Relaxed crystal structures

Na(NH3)I (P21/m), relaxed in r2SCAN+rVV10:
{"group": "P2_1/m", "cell": {"a": 4.645, "b": 6.075, "c": 7.353, "beta": 102.75}, "sites": [["Na", "2e", 0.2218, 0.25, 0.0949], ["N", "2e", 0.9739, 0.25, 0.3468], ["H", "2e", 0.1223, 0.25, 0.4716], ["H", "4f", 0.1565, 0.6159, 0.6508], ["I", "2e", 0.611, 0.25, 0.7969]]}

Na3N (Pm-3m), relaxed in r2SCAN+rVV10:
{"group": "Pm-3m", "cell": {"a": 4.698}, "sites": [["N", "1a", 0, 0, 0], ["Na", "3d", 0.5, 0, 0]]}

NH4Na2I3 (I-42m), relaxed in r2SCAN+rVV10:
{"group": "I-42m", "cell": {"a": 4.782, "c": 19.982}, "sites": [["N", "2a", 0, 0, 0], ["H", "8i", 0.1246, 0.1246, 0.029], ["I", "2b", 0, 0, 0.5], ["I", "4e", 0, 0, 0.1742], ["Na", "4e", 0, 0, 0.3312]]}

NH4Na2I3 (Imm2), relaxed in r2SCAN+rVV10:
{"group": "Imm2", "cell": {"a": 4.823, "b": 19.905, "c": 4.745}, "sites": [["Na", "4d", 0, 0.3327, 0], ["N", "2a", 0, 0, 0.0219], ["H", "4c", 0.1732, 0, 0.1496], ["H", "4d", 0, 0.0424, 0.9005], ["I", "2b", 0, 0.5, 0.0379], ["I", "4d", 0, 0.1746, 0.9979]]}

NH4NaI2 (P-42m), relaxed in r2SCAN+rVV10:
{"group": "P-42m", "cell": {"a": 4.125, "c": 8.376}, "sites": [["N", "1a", 0, 0, 0], ["H", "4n", 0.1441, 0.1441, 0.0716], ["Na", "1c", 0, 0, 0.5], ["I", "2h", 0.5, 0.5, 0.2651]]}

NH4NaI2 (F-43m), relaxed in r2SCAN+rVV10:
{"group": "F-43m", "cell": {"a": 8.345}, "sites": [["N", "4a", 0, 0, 0], ["H", "16e", 0.0713, 0.0713, 0.0713], ["Na", "4b", 0.5, 0.5, 0.5], ["I", "4c", 0.25, 0.25, 0.25], ["I", "4d", 0.75, 0.75, 0.75]]}

NH4Na2I3 (Imm2), relaxed in r2SCAN:
{"group": "Imm2", "cell": {"a": 4.876, "b": 20.114, "c": 4.803}, "sites": [["Na", "4d", 0, 0.3319, 0], ["N", "2a", 0, 0, 0.0272], ["H", "4c", 0.1713, 0, 0.1534], ["H", "4d", 0, 0.0419, 0.9072], ["I", "2b", 0, 0.5, 0.0382], ["I", "4d", 0, 0.1746, 0.9941]]}

NH4Na2I3 (Cm), relaxed in r2SCAN+rVV10:
{"group": "Cm", "cell": {"a": 8.174, "b": 14.289, "c": 4.624, "beta": 123.7}, "sites": [["N", "2a", 0.988, 0, 0.9986], ["H", "2a", 0.1349, 0, 0.1985], ["H", "4b", 0.9596, 0.0589, 0.8491], ["H", "2a", 0.9018, 0, 0.0939], ["I", "2a", 0.4936, 0, 0.5006], ["I", "4b", -0.0211, 0.1851, 0.4828], ["Na", "4b", 0.4812, 0.1645, -0.0154]]}
